Relaxed structures: V2Te

In V2Te, one Te atom in 8 was replaced by N, P or S. All runs used one cell of 24 atoms, in which the atoms and the lattice relaxed.

N substituting for Te in V2Te (P4/nmm), 1 in 8, relaxed in r2SCAN+D3(BJ):
{"group": "I4mm", "cell": {"a": 6.287, "c": 21.149}, "sites": [["N", "2a", 0, 0, 0.1147], ["Te", "2a", 0, 0, 0.666], ["Te", "4b", 0, 0.5, 0.1785], ["Te", "8c", 0.2499, 0.2499, 0.3308], ["V", "2a", 0, 0, 0.0232], ["V", "2a", 0, 0, 0.4084], ["V", "2a", 0, 0, 0.5374], ["V", "2a", 0, 0, 0.9023], ["V", "4b", 0, 0.5, 0.037], ["V", "4b", 0, 0.5, 0.4058], ["V", "8c", 0.2273, 0.2273, 0.1024], ["V", "8c", 0.2456, 0.2456, 0.4682]]}

N substituting for Te in V2Te (P4/nmm), 1 in 8, relaxed in rVV10:
{"group": "I4mm", "cell": {"a": 6.379, "c": 21.61}, "sites": [["N", "2a", 0, 0, 0.1142], ["Te", "2a", 0, 0, 0.6647], ["Te", "4b", 0, 0.5, 0.1785], ["Te", "8c", 0.2499, 0.2499, 0.3312], ["V", "2a", 0, 0, 0.023], ["V", "2a", 0, 0, 0.4095], ["V", "2a", 0, 0, 0.5369], ["V", "2a", 0, 0, 0.9028], ["V", "4b", 0, 0.5, 0.0365], ["V", "4b", 0, 0.5, 0.4068], ["V", "8c", 0.2264, 0.2264, 0.1015], ["V", "8c", 0.2456, 0.2456, 0.4686]]}

N substituting for Te in V2Te (P4/nmm), 1 in 8, relaxed in HSE06+D3(BJ):
{"group": "I4mm", "cell": {"a": 6.169, "c": 20.292}, "sites": [["N", "2a", 0, 0, 0.1175], ["Te", "2a", 0, 0, 0.6721], ["Te", "4b", 0, 0.5, 0.1837], ["Te", "8c", 0.2498, 0.2498, 0.826], ["V", "2a", 0, 0, 0.0233], ["V", "2a", 0, 0, 0.4033], ["V", "2a", 0, 0, 0.5401], ["V", "2a", 0, 0, 0.9032], ["V", "4b", 0, 0.5, 0.0379], ["V", "4b", 0, 0.5, 0.404], ["V", "8c", 0.2296, 0.2296, 0.1043], ["V", "8c", 0.2445, 0.2445, 0.4671]]}

P substituting for Te in V2Te (P4/nmm), 1 in 8, relaxed in r2SCAN+D3(BJ):
{"group": "I4mm", "cell": {"a": 6.381, "c": 20.725}, "sites": [["P", "2a", 0, 0, 0.1451], ["Te", "2a", 0, 0, 0.6699], ["Te", "4b", 0, 0.5, 0.1751], ["Te", "8c", 0.25, 0.25, 0.3288], ["V", "2a", 0, 0, 0.0288], ["V", "2a", 0, 0, 0.4056], ["V", "2a", 0, 0, 0.5357], ["V", "2a", 0, 0, 0.902], ["V", "4b", 0, 0.5, 0.0357], ["V", "4b", 0, 0.5, 0.4043], ["V", "8c", 0.2439, 0.2439, 0.1], ["V", "8c", 0.2486, 0.2486, 0.4669]]}

P substituting for Te in V2Te (P4/nmm), 1 in 8, relaxed in rVV10:
{"group": "I4mm", "cell": {"a": 6.472, "c": 21.233}, "sites": [["P", "2a", 0, 0, 0.144], ["Te", "2a", 0, 0, 0.6689], ["Te", "4b", 0, 0.5, 0.1745], ["Te", "8c", 0.2499, 0.2499, 0.3296], ["V", "2a", 0, 0, 0.0286], ["V", "2a", 0, 0, 0.4069], ["V", "2a", 0, 0, 0.5353], ["V", "2a", 0, 0, 0.9034], ["V", "4b", 0, 0.5, 0.0354], ["V", "4b", 0, 0.5, 0.4057], ["V", "8c", 0.2437, 0.2437, 0.0985], ["V", "8c", 0.2486, 0.2486, 0.4674]]}

P substituting for Te in V2Te (P4/nmm), 1 in 8, relaxed in HSE06+D3(BJ):
{"group": "I4mm", "cell": {"a": 6.249, "c": 19.882}, "sites": [["P", "2a", 0, 0, 0.1526], ["Te", "2a", 0, 0, 0.6743], ["Te", "4b", 0, 0.5, 0.1799], ["Te", "8c", 0.2496, 0.2496, 0.3233], ["V", "2a", 0, 0, 0.0309], ["V", "2a", 0, 0, 0.4034], ["V", "2a", 0, 0, 0.537], ["V", "2a", 0, 0, 0.8995], ["V", "4b", 0, 0.5, 0.0366], ["V", "4b", 0, 0.5, 0.4026], ["V", "8c", 0.2438, 0.2438, 0.1019], ["V", "8c", 0.2495, 0.2495, 0.4658]]}

S substituting for Te in V2Te (P4/nmm), 1 in 8, relaxed in r2SCAN+D3(BJ):
{"group": "I4mm", "cell": {"a": 6.375, "c": 20.786}, "sites": [["S", "2a", 0, 0, 0.1447], ["Te", "2a", 0, 0, 0.6685], ["Te", "4b", 0, 0.5, 0.1755], ["Te", "8c", 0.2499, 0.2499, 0.8291], ["V", "2a", 0, 0, 0.0299], ["V", "2a", 0, 0, 0.4064], ["V", "2a", 0, 0, 0.5348], ["V", "2a", 0, 0, 0.9013], ["V", "4b", 0, 0.5, 0.0358], ["V", "4b", 0, 0.5, 0.4045], ["V", "8c", 0.2426, 0.2426, 0.0995], ["V", "8c", 0.2497, 0.2497, 0.467]]}

S substituting for Te in V2Te (P4/nmm), 1 in 8, relaxed in rVV10:
{"group": "I4mm", "cell": {"a": 6.465, "c": 21.265}, "sites": [["S", "2a", 0, 0, 0.1439], ["Te", "2a", 0, 0, 0.6681], ["Te", "4b", 0, 0.5, 0.1751], ["Te", "8c", 0.2499, 0.2499, 0.8297], ["V", "2a", 0, 0, 0.0296], ["V", "2a", 0, 0, 0.4072], ["V", "2a", 0, 0, 0.5348], ["V", "2a", 0, 0, 0.9029], ["V", "4b", 0, 0.5, 0.0355], ["V", "4b", 0, 0.5, 0.4057], ["V", "8c", 0.2429, 0.2429, 0.0982], ["V", "8c", 0.2493, 0.2493, 0.4674]]}

S substituting for Te in V2Te (P4/nmm), 1 in 8, relaxed in HSE06+D3(BJ):
{"group": "I4mm", "cell": {"a": 6.24, "c": 19.973}, "sites": [["S", "2a", 0, 0, 0.1521], ["Te", "2a", 0, 0, 0.672], ["Te", "4b", 0, 0.5, 0.1806], ["Te", "8c", 0.2497, 0.2497, 0.3238], ["V", "2a", 0, 0, 0.0324], ["V", "2a", 0, 0, 0.4057], ["V", "2a", 0, 0, 0.5351], ["V", "2a", 0, 0, 0.8972], ["V", "4b", 0, 0.5, 0.0365], ["V", "4b", 0, 0.5, 0.4025], ["V", "8c", 0.2416, 0.2416, 0.1017], ["V", "8c", 0.2483, 0.2483, 0.966]]}
